Relaxed structures: SrPdSb

A uniaxial stress strained SrPdSb along [1-100]. Positive strain is tensile. Indices refer to the conventional cell of the ordered crystal (P-6m2). The atoms and the rest of the lattice relaxed, so that the only stress is the imposed one.

SrPdSb (P-6m2), relaxed in LAK (VASP):
{"group": "P-6m2", "cell": {"a": 4.66, "c": 4.509}, "sites": [["Pd", "1d", "1/3", "2/3", 0.5], ["Sb", "1f", "2/3", "1/3", 0.5], ["Sr", "1a", 0, 0, 0]]}

SrPdSb (P-6m2), relaxed in r2SCAN-L (VASP):
{"group": "P-6m2", "cell": {"a": 4.589, "c": 4.476}, "sites": [["Pd", "1d", "1/3", "2/3", 0.5], ["Sb", "1f", "2/3", "1/3", 0.5], ["Sr", "1a", 0, 0, 0]]}

SrPdSb (P-6m2), relaxed in HSE06 (our DFT code):
{"group": "P-6m2", "cell": {"a": 4.513, "c": 4.683}, "sites": [["Pd", "1d", "1/3", "2/3", 0.5], ["Sb", "1f", "2/3", "1/3", 0.5], ["Sr", "1a", 0, 0, 0]]}

SrPdSb (P-6m2), relaxed in rev-vdW-DF2 (CP2K):
{"group": "P-6m2", "cell": {"a": 4.622, "c": 4.43}, "sites": [["Pd", "1d", "1/3", "2/3", 0.5], ["Sb", "1f", "2/3", "1/3", 0.5], ["Sr", "1a", 0, 0, 0]]}

SrPdSb (P-6m2), +1% uniaxial strain along [1-100], relaxed in r2SCAN (our DFT code):
{"group": "Amm2", "cell": {"a": 4.496, "b": 4.541, "c": 7.984}, "sites": [["Pd", "2b", 0.5, 0, 0.6651], ["Sb", "2b", 0.5, 0, 0.3336], ["Sr", "2a", 0, 0, 0.0013]]}

SrPdSb (P-6m2), +1% uniaxial strain along [1-100], relaxed in PBEsol (our DFT code):
{"group": "Amm2", "cell": {"a": 4.406, "b": 4.509, "c": 7.926}, "sites": [["Pd", "2b", 0.5, 0, 0.6651], ["Sb", "2b", 0.5, 0, 0.3336], ["Sr", "2a", 0, 0, 0.0013]]}

SrPdSb (P-6m2), +1% uniaxial strain along [1-100], relaxed in LDA (VASP):
{"group": "Amm2", "cell": {"a": 4.346, "b": 4.474, "c": 7.866}, "sites": [["Pd", "2b", 0.5, 0, 0.665], ["Sb", "2b", 0.5, 0, 0.3335], ["Sr", "2a", 0, 0, 0.0015]]}

SrPdSb (P-6m2), +1% uniaxial strain along [1-100], relaxed in LAK (VASP):
{"group": "Amm2", "cell": {"a": 4.502, "b": 4.638, "c": 8.153}, "sites": [["Pd", "2b", 0.5, 0, 0.6651], ["Sb", "2b", 0.5, 0, 0.3336], ["Sr", "2a", 0, 0, 0.0014]]}

SrPdSb (P-6m2), +1% uniaxial strain along [1-100], relaxed in r2SCAN-L (VASP):
{"group": "Amm2", "cell": {"a": 4.463, "b": 4.568, "c": 8.029}, "sites": [["Pd", "2b", 0.5, 0, 0.6652], ["Sb", "2b", 0.5, 0, 0.3336], ["Sr", "2a", 0, 0, 0.0012]]}

SrPdSb (P-6m2), +1% uniaxial strain along [1-100], relaxed in HSE06 (our DFT code):
{"group": "Amm2", "cell": {"a": 4.678, "b": 4.477, "c": 7.895}, "sites": [["Pd", "2b", 0.5, 0, 0.6647], ["Sb", "2b", 0.5, 0, 0.3337], ["Sr", "2a", 0, 0, 0.0016]]}

SrPdSb (P-6m2), +1% uniaxial strain along [1-100], relaxed in rev-vdW-DF2 (CP2K):
{"group": "Amm2", "cell": {"a": 4.416, "b": 4.601, "c": 8.085}, "sites": [["Pd", "2b", 0.5, 0, 0.665], ["Sb", "2b", 0.5, 0, 0.3335], ["Sr", "2a", 0, 0, 0.0014]]}

SrPdSb (P-6m2), +2% uniaxial strain along [1-100], relaxed in r2SCAN (our DFT code):
{"group": "Amm2", "cell": {"a": 4.493, "b": 4.515, "c": 8.063}, "sites": [["Pd", "2b", 0.5, 0, 0.6635], ["Sb", "2b", 0.5, 0, 0.3338], ["Sr", "2a", 0, 0, 0.0027]]}

SrPdSb (P-6m2), +2% uniaxial strain along [1-100], relaxed in PBEsol (our DFT code):
{"group": "Amm2", "cell": {"a": 4.397, "b": 4.486, "c": 8.004}, "sites": [["Pd", "2b", 0.5, 0, 0.6635], ["Sb", "2b", 0.5, 0, 0.3338], ["Sr", "2a", 0, 0, 0.0027]]}

SrPdSb (P-6m2), +2% uniaxial strain along [1-100], relaxed in LDA (VASP):
{"group": "Amm2", "cell": {"a": 4.335, "b": 4.45, "c": 7.943}, "sites": [["Pd", "2b", 0.5, 0, 0.6633], ["Sb", "2b", 0.5, 0, 0.3337], ["Sr", "2a", 0, 0, 0.0029]]}

SrPdSb (P-6m2), +2% uniaxial strain along [1-100], relaxed in LAK (VASP):
{"group": "Amm2", "cell": {"a": 4.498, "b": 4.616, "c": 8.234}, "sites": [["Pd", "2b", 0.5, 0, 0.6636], ["Sb", "2b", 0.5, 0, 0.3338], ["Sr", "2a", 0, 0, 0.0026]]}

SrPdSb (P-6m2), +2% uniaxial strain along [1-100], relaxed in r2SCAN-L (VASP):
{"group": "Amm2", "cell": {"a": 4.456, "b": 4.544, "c": 8.109}, "sites": [["Pd", "2b", 0.5, 0, 0.6636], ["Sb", "2b", 0.5, 0, 0.3339], ["Sr", "2a", 0, 0, 0.0025]]}

SrPdSb (P-6m2), +2% uniaxial strain along [1-100], relaxed in HSE06 (our DFT code):
{"group": "Amm2", "cell": {"a": 4.665, "b": 4.448, "c": 7.973}, "sites": [["Pd", "2b", 0.5, 0, 0.6629], ["Sb", "2b", 0.5, 0, 0.334], ["Sr", "2a", 0, 0, 0.003]]}

SrPdSb (P-6m2), +2% uniaxial strain along [1-100], relaxed in rev-vdW-DF2 (CP2K):
{"group": "Amm2", "cell": {"a": 4.4, "b": 4.581, "c": 8.165}, "sites": [["Pd", "2b", 0.5, 0, 0.6635], ["Sb", "2b", 0.5, 0, 0.3337], ["Sr", "2a", 0, 0, 0.0027]]}

SrPdSb (P-6m2), +3% uniaxial strain along [1-100], relaxed in r2SCAN (our DFT code):
{"group": "Amm2", "cell": {"a": 4.495, "b": 4.487, "c": 8.142}, "sites": [["Pd", "2b", 0.5, 0, 0.6618], ["Sb", "2b", 0.5, 0, 0.334], ["Sr", "2a", 0, 0, 0.0041]]}

SrPdSb (P-6m2), +3% uniaxial strain along [1-100], relaxed in PBEsol (our DFT code):
{"group": "Amm2", "cell": {"a": 4.387, "b": 4.462, "c": 8.083}, "sites": [["Pd", "2b", 0.5, 0, 0.6619], ["Sb", "2b", 0.5, 0, 0.334], ["Sr", "2a", 0, 0, 0.0042]]}

SrPdSb (P-6m2), +3% uniaxial strain along [1-100], relaxed in LDA (VASP):
{"group": "Amm2", "cell": {"a": 4.326, "b": 4.426, "c": 8.021}, "sites": [["Pd", "2b", 0.5, 0, 0.6617], ["Sb", "2b", 0.5, 0, 0.3339], ["Sr", "2a", 0, 0, 0.0045]]}

SrPdSb (P-6m2), +3% uniaxial strain along [1-100], relaxed in LAK (VASP):
{"group": "Amm2", "cell": {"a": 4.492, "b": 4.594, "c": 8.314}, "sites": [["Pd", "2b", 0.5, 0, 0.6621], ["Sb", "2b", 0.5, 0, 0.334], ["Sr", "2a", 0, 0, 0.0039]]}

SrPdSb (P-6m2), +3% uniaxial strain along [1-100], relaxed in r2SCAN-L (VASP):
{"group": "Amm2", "cell": {"a": 4.452, "b": 4.519, "c": 8.188}, "sites": [["Pd", "2b", 0.5, 0, 0.6621], ["Sb", "2b", 0.5, 0, 0.3341], ["Sr", "2a", 0, 0, 0.0038]]}

SrPdSb (P-6m2), +3% uniaxial strain along [1-100], relaxed in HSE06 (our DFT code):
{"group": "Amm2", "cell": {"a": 4.639, "b": 4.428, "c": 8.052}, "sites": [["Pd", "2b", 0.5, 0, 0.6614], ["Sb", "2b", 0.5, 0, 0.3342], ["Sr", "2a", 0, 0, 0.0044]]}

SrPdSb (P-6m2), +3% uniaxial strain along [1-100], relaxed in rev-vdW-DF2 (CP2K):
{"group": "Amm2", "cell": {"a": 4.385, "b": 4.561, "c": 8.245}, "sites": [["Pd", "2b", 0.5, 0, 0.662], ["Sb", "2b", 0.5, 0, 0.3339], ["Sr", "2a", 0, 0, 0.0041]]}

SrPdSb (P-6m2), +3% uniaxial strain along [1-100], other dimensions held, relaxed in r2SCAN (our DFT code):
{"group": "Amm2", "cell": {"a": 4.506, "b": 4.564, "c": 8.142}, "sites": [["Pd", "2b", 0.5, 0, 0.6636], ["Sb", "2b", 0.5, 0, 0.3337], ["Sr", "2a", 0, 0, 0.0027]]}

SrPdSb (P-6m2), +3% uniaxial strain along [1-100], other dimensions held, relaxed in PBEsol (our DFT code):
{"group": "Amm2", "cell": {"a": 4.416, "b": 4.531, "c": 8.083}, "sites": [["Pd", "2b", 0.5, 0, 0.6635], ["Sb", "2b", 0.5, 0, 0.3337], ["Sr", "2a", 0, 0, 0.0028]]}

SrPdSb (P-6m2), +3% uniaxial strain along [1-100], other dimensions held, relaxed in LDA (VASP):
{"group": "Amm2", "cell": {"a": 4.355, "b": 4.496, "c": 8.021}, "sites": [["Pd", "2b", 0.5, 0, 0.6634], ["Sb", "2b", 0.5, 0, 0.3336], ["Sr", "2a", 0, 0, 0.003]]}

SrPdSb (P-6m2), +3% uniaxial strain along [1-100], other dimensions held, relaxed in LAK (VASP):
{"group": "Amm2", "cell": {"a": 4.508, "b": 4.66, "c": 8.314}, "sites": [["Pd", "2b", 0.5, 0, 0.6637], ["Sb", "2b", 0.5, 0, 0.3337], ["Sr", "2a", 0, 0, 0.0026]]}

SrPdSb (P-6m2), +3% uniaxial strain along [1-100], other dimensions held, relaxed in r2SCAN-L (VASP):
{"group": "Amm2", "cell": {"a": 4.475, "b": 4.59, "c": 8.188}, "sites": [["Pd", "2b", 0.5, 0, 0.6637], ["Sb", "2b", 0.5, 0, 0.3338], ["Sr", "2a", 0, 0, 0.0025]]}

SrPdSb (P-6m2), +3% uniaxial strain along [1-100], other dimensions held, relaxed in HSE06 (our DFT code):
{"group": "Amm2", "cell": {"a": 4.682, "b": 4.513, "c": 8.052}, "sites": [["Pd", "2b", 0.5, 0, 0.6634], ["Sb", "2b", 0.5, 0, 0.3339], ["Sr", "2a", 0, 0, 0.0027]]}

SrPdSb (P-6m2), +3% uniaxial strain along [1-100], other dimensions held, relaxed in rev-vdW-DF2 (CP2K):
{"group": "Amm2", "cell": {"a": 4.43, "b": 4.622, "c": 8.245}, "sites": [["Pd", "2b", 0.5, 0, 0.6634], ["Sb", "2b", 0.5, 0, 0.3337], ["Sr", "2a", 0, 0, 0.0029]]}
